Relaxed surfaces of SnPNa (R3m)

Miller indices refer to the conventional cell with roughly a = 3.9 Å, c = 17.4 Å. A slab's termination, or an adsorbate's site, needn't be the most stable one. Unless it was free, the lattice is the bulk crystal's, which may come from another functional.

A (0001) slab (3 Na, 3 P and 3 Sn atoms), relaxed in r2SCAN+rVV10 with the first 3 atoms held:
9
Lattice="3.8684 0 0 -1.9342 3.3501 0 0 0 29.9476" pbc="T T F"
Na 0 2.233 13.342
P 1.934 1.117 15.285
Sn 0 0 16.606
Na 0 0 7.449
P 0 2.233 9.258
Sn 1.934 1.117 10.596
Na 1.934 1.117 19.338
P 0 0 21.139
Sn 0 2.233 22.469

A (11-20) slab (16 Na, 16 P and 16 Sn atoms), relaxed in r2SCAN+rVV10 with the first 18 atoms held:
48
Lattice="6.7002 0 0 -2.2334 11.8639 0 0 0 30.2935" pbc="T T F"
Sn 3.35 0.016 13.213
P 5.584 1.338 13.213
Na 1.117 3.28 13.213
Sn -1.117 5.948 13.213
P 1.117 7.269 13.213
Na 3.35 9.212 13.213
Sn 0 0.016 15.147
P 2.233 1.338 15.147
Na 4.467 3.28 15.147
Sn 2.233 5.948 15.147
P 4.467 7.269 15.147
Na 0 9.212 15.147
Sn 3.35 0.016 17.081
P 5.584 1.338 17.081
Na 1.117 3.28 17.081
Sn -1.117 5.948 17.081
P 1.117 7.269 17.081
Na 3.35 9.212 17.081
P 2.258 1.332 7.464
Na 4.266 3.269 7.474
Sn -1.896 11.724 7.934
Sn 5.46 6.096 8.981
Na 3.043 8.846 9.022
P 1.196 6.446 9.099
P 5.545 1.463 9.34
Na 1.149 3.312 9.254
Sn 1.167 11.85 9.357
Na 0.043 8.901 10.906
P 4.457 7.096 11.135
Sn 0.022 0.048 11.269
P 2.26 1.33 11.296
Na 4.405 3.273 11.405
Sn 2.206 5.823 11.363
Na -0.062 9.205 18.888
Sn 4.439 11.755 18.931
Sn 2.256 5.979 19.024
P 4.494 7.262 18.998
P 2.224 1.164 19.159
Na 4.51 2.969 19.388
Sn -1.067 5.918 20.937
P 1.078 7.395 20.953
Na 3.383 9.244 21.04
P 5.662 0.514 21.194
Sn 3.227 0.164 21.313
Na 0.81 2.914 21.271
Sn 2.571 5.792 22.359
P 4.491 7.264 22.83
Na -0.201 9.201 22.819

A (0001) slab (6 Na, 6 P and 6 Sn atoms), relaxed in r2SCAN+rVV10 with the first 8 atoms held:
18
Lattice="3.8684 0 0 0 6.7002 0 0 0 32.6158" pbc="T T F"
Na 0 2.233 13.342
Na 1.934 5.584 13.342
P 1.934 1.117 15.285
P 0 4.467 15.285
Sn 0 0 16.606
Sn 1.934 3.35 16.606
Na 1.934 1.117 19.274
Na 0 4.467 19.274
Na 0 6.68 7.87
P 0 2.235 9.448
P 1.934 5.597 9.511
Sn 1.934 1.161 10.796
Sn 0 4.432 10.758
P 0 0.016 21.27
P 1.934 3.328 21.301
Sn 1.934 5.565 22.531
Sn 0 2.255 22.65
Na 0 6.659 24.708

A (01-18) slab (8 Na, 8 P and 8 Sn atoms), relaxed in r2SCAN+rVV10 with the first 9 atoms held:
24
Lattice="3.8684 0 0 0 10.7237 0 0 0 29.8933" pbc="T T F"
Na 1.934 7.099 12.969
Sn 1.934 1.902 13.218
P 1.934 10.034 13.352
Na 0 4.308 14.823
Sn 0 9.835 15.071
P 0 7.243 15.205
Na 1.934 1.517 16.676
Sn 1.934 7.044 16.924
P 1.934 4.453 17.059
Na 0 5.932 7.691
P 0 8.568 8.527
Na 1.934 1.95 9.4
P 1.934 4.86 9.464
Sn 1.934 7.607 9.88
Sn 0 4.674 11.213
Na 0 9.856 11.176
P 0 2.049 11.482
Na 0 9.487 18.529
Sn 0 4.258 18.787
P 0 1.671 18.927
Na 1.934 6.58 20.141
Sn 1.934 1.457 20.699
P 1.934 9.402 20.754
Sn 0 10.007 22.39

A (1 0 -1 10) slab (10 Na, 10 P and 10 Sn atoms), relaxed in r2SCAN+rVV10 with the first 15 atoms held:
30
Lattice="3.8684 0 0 0 12.6448 0 0 0 30.799" pbc="T T F"
Sn 1.934 8.868 12.125
Na 0 2.406 12.388
P 0 7.262 12.768
Sn 0 11.827 13.696
Na 1.934 5.365 13.959
P 1.934 10.221 14.339
Sn 1.934 2.141 15.268
Na 0 8.323 15.531
P 0 0.535 15.911
Sn 0 5.099 16.84
Na 1.934 11.282 17.103
P 1.934 3.493 17.483
Sn 1.934 8.058 18.411
Na 0 1.596 18.674
P 0 6.452 19.054
Sn 0 12.112 7.968
P 1.934 10.608 8.405
Sn 1.934 2.967 8.877
Na 0 8.594 9.031
P 0 1.351 9.669
Sn 0 5.835 10.549
Na 1.934 12.111 10.896
P 1.934 4.238 11.214
Sn 0 11.144 19.92
Na 1.934 4.523 20.105
P 1.934 9.481 20.648
Sn 1.934 1.647 21.431
Na 0 7.711 21.551
P 0 0.077 21.995
Na 1.934 11.056 23.026

A (0001) slab (9 Na, 9 P and 9 Sn atoms), relaxed in r2SCAN+rVV10 with the first 12 atoms held:
27
Lattice="6.7002 0 0 3.3501 5.8026 0 0 0 32.6158" pbc="T T F"
Na 2.233 0 13.342
Na 5.584 1.934 13.342
Na 2.233 3.868 13.342
P 4.467 0 15.285
P 1.117 1.934 15.285
P 4.467 3.868 15.285
Sn 0 0 16.606
Sn 3.35 1.934 16.606
Sn 6.7 3.868 16.606
Na 4.467 0 19.274
Na 1.117 1.934 19.274
Na 4.467 3.868 19.274
Na 0 0 7.666
Na 3.35 1.934 7.666
P 5.594 1.952 9.28
P 8.913 3.868 9.28
P 5.594 5.785 9.28
Sn 4.471 0.008 10.605
Sn 1.121 1.926 10.605
Sn 4.458 3.868 10.605
P 6.7 3.868 21.087
P 0 0 21.151
P 3.35 1.934 21.151
Sn 2.232 0.003 22.463
Sn 5.582 1.931 22.463
Sn 2.237 3.868 22.463
Na 6.7 3.868 24.599
